Relaxed surfaces of TiS4Li4 (I222)

Miller indices refer to the conventional cell with roughly a = 5.7 Å, b = 5.8 Å, c = 10.6 Å. A slab's termination, or an adsorbate's site, needn't be the most stable one. Unless it was free, the lattice is the bulk crystal's, which may come from another functional.

A (011) slab (24 Li, 24 S and 6 Ti atoms), relaxed in r2SCAN+rVV10:
54
Lattice="5.6844 0 0 0 12.1777 0 0 0 29.9371" pbc="T T F"
S 4.379 3.483 8.153
S 1.539 9.568 8.153
Li 2.96 5.382 8.655
Li 0.125 11.471 8.652
S 1.344 1.171 9.299
S 4.187 7.255 9.302
Li 2.852 2.861 9.782
Ti 5.675 2.876 9.801
Li 0.011 8.944 9.781
Ti 2.834 8.961 9.803
S 1.361 4.616 10.507
S 4.205 10.702 10.504
Li 2.806 0.483 11.101
Li 5.647 6.573 11.107
S 4.337 2.353 11.642
S 1.494 8.44 11.644
Li 0.001 4.123 12.405
Li 2.845 10.211 12.404
Li 2.829 4.151 12.507
Li 5.673 10.239 12.505
S 4.386 5.952 13.157
S 1.545 12.04 13.153
Li 5.598 1.596 13.722
Li 2.756 7.687 13.724
S 1.23 3.677 14.355
S 4.075 9.765 14.353
Ti 5.652 5.462 14.97
Ti 2.81 11.549 14.967
S 4.072 1.157 15.582
S 1.232 7.247 15.584
Li 2.756 3.237 16.215
Li 5.598 9.325 16.213
S 4.387 4.971 16.785
S 1.543 11.059 16.78
Li 5.671 0.683 17.43
Li 2.831 6.772 17.432
Li 2.843 0.711 17.532
Li 0.003 6.801 17.533
S 1.494 2.481 18.295
S 4.337 8.571 18.293
Li 5.648 4.351 18.837
Li 2.804 10.439 18.83
S 4.203 0.218 19.43
S 1.363 6.31 19.433
Ti 2.832 1.958 20.136
Ti 5.676 8.05 20.135
Li 0.01 1.973 20.155
Li 2.854 8.067 20.156
S 4.186 3.663 20.638
S 1.345 9.756 20.635
Li 2.967 5.541 21.285
Li 0.118 11.63 21.282
S 1.537 1.35 21.785
S 4.381 7.444 21.784

A (001) slab (12 Li, 12 S and 3 Ti atoms), relaxed in r2SCAN+rVV10:
27
Lattice="5.6844 0 0 0 5.7666 0 0 0 30.4393" pbc="T T F"
Li 0 2.883 7.86
S 1.602 1.493 8.578
S 4.083 4.274 8.578
Li 2.842 0 9.802
Li 0 0 9.897
Ti 2.842 2.883 9.864
S 4.12 1.49 11.126
S 1.564 4.276 11.126
Li 0 2.883 12.364
Li 2.842 0 12.703
S 1.275 1.383 13.947
S 4.409 4.383 13.947
Ti 0 0 15.22
Li 0 2.883 15.22
Li 2.842 2.883 15.22
S 4.409 1.383 16.492
S 1.275 4.383 16.492
Li 2.842 0 17.736
Li 0 2.883 18.075
S 1.564 1.49 19.314
S 4.12 4.276 19.314
Li 0 0 20.542
Li 2.842 0 20.638
Ti 2.842 2.883 20.575
S 4.083 1.493 21.862
S 1.602 4.274 21.862
Li 0 2.883 22.58

A (101) slab (24 Li, 24 S and 6 Ti atoms), relaxed in r2SCAN+rVV10 with the first 20 atoms held:
54
Lattice="6.7195 0 0 -1.7708 10.4174 0 0 0 29.768" pbc="T T F"
Li 4.35 4.318 12.373
Li 0.105 9.526 12.373
S 2.028 3.761 13.163
S 4.502 8.97 13.163
Li 5.114 0.763 13.547
Li 0.868 5.972 13.547
S 2.871 0.296 14.354
S 5.346 5.505 14.354
Ti 1.911 2.284 14.884
Li 3.148 4.889 14.884
Ti 4.385 7.493 14.884
Li -1.097 10.097 14.884
S -0.237 1.773 15.414
S 2.237 6.982 15.414
Li 5.427 3.806 16.221
Li 1.182 9.015 16.221
S 2.981 3.308 16.605
S -1.264 8.517 16.605
Li 6.191 0.251 17.395
Li 1.946 5.46 17.395
Li 2.424 8.333 7.655
S 4.365 2.444 8.102
S 0.19 7.875 8.129
Li 3.277 4.425 8.797
Li -0.991 9.921 8.804
S 1.069 4.447 9.377
S 3.486 9.505 9.364
Li 5.655 3.65 9.664
Ti 0.051 6.371 9.847
Ti 4.287 1.135 9.863
Li 1.279 8.96 9.955
S 4.615 5.785 10.302
S 2.126 0.636 10.437
Li 1.083 2.695 11.215
Li 3.554 7.785 11.246
S 5.378 2.19 11.554
S 1.09 7.374 11.614
S -0.37 4.931 18.111
S 2.19 9.994 18.226
Li 5.148 7.049 18.43
Li 2.645 1.755 18.476
S 0.387 1.489 19.444
S 3.017 6.438 19.596
Ti 6.026 3.467 19.851
Li 0.667 6.028 19.894
Ti 2.075 8.53 19.964
Li 4.863 0.795 20.106
S 3.896 2.904 20.241
S -0.156 8.14 20.326
Li -1.31 10.068 21.001
Li 2.375 4.412 21.095
Li 4.987 6.599 21.308
S 0.036 4.61 21.641
S 3.157 9.415 21.665

A (001) slab (16 Li, 16 S and 4 Ti atoms), relaxed in r2SCAN+rVV10 with the first 12 atoms held:
36
Lattice="5.6844 0 0 0 5.7666 0 0 0 35.8022" pbc="T T F"
Ti 0 0 15.22
Li 0 2.883 15.22
Li 2.842 2.883 15.22
S 4.411 1.384 16.492
S 1.274 4.383 16.492
Li 2.842 0 17.726
Li 0 2.883 18.076
S 1.568 1.499 19.31
S 4.116 4.267 19.31
Li 0 0 20.583
Li 2.842 0 20.583
Ti 2.842 2.883 20.583
Li 0 2.883 7.86
S 1.602 1.493 8.578
S 4.083 4.274 8.578
Li 2.842 0 9.802
Li 0 0 9.897
Ti 2.842 2.883 9.864
S 4.12 1.49 11.126
S 1.564 4.276 11.126
Li 0 2.883 12.364
Li 2.842 0 12.703
S 1.275 1.383 13.947
S 4.409 4.383 13.947
S 4.118 1.5 21.855
S 1.567 4.266 21.855
Li 0 2.883 23.099
Li 2.842 0 23.438
S 1.278 1.393 24.676
S 4.407 4.373 24.676
Ti 0 0 25.938
Li 2.842 2.883 25.905
Li 0 2.883 26.001
S 4.444 1.391 27.224
S 1.24 4.376 27.224
Li 2.842 0 27.943
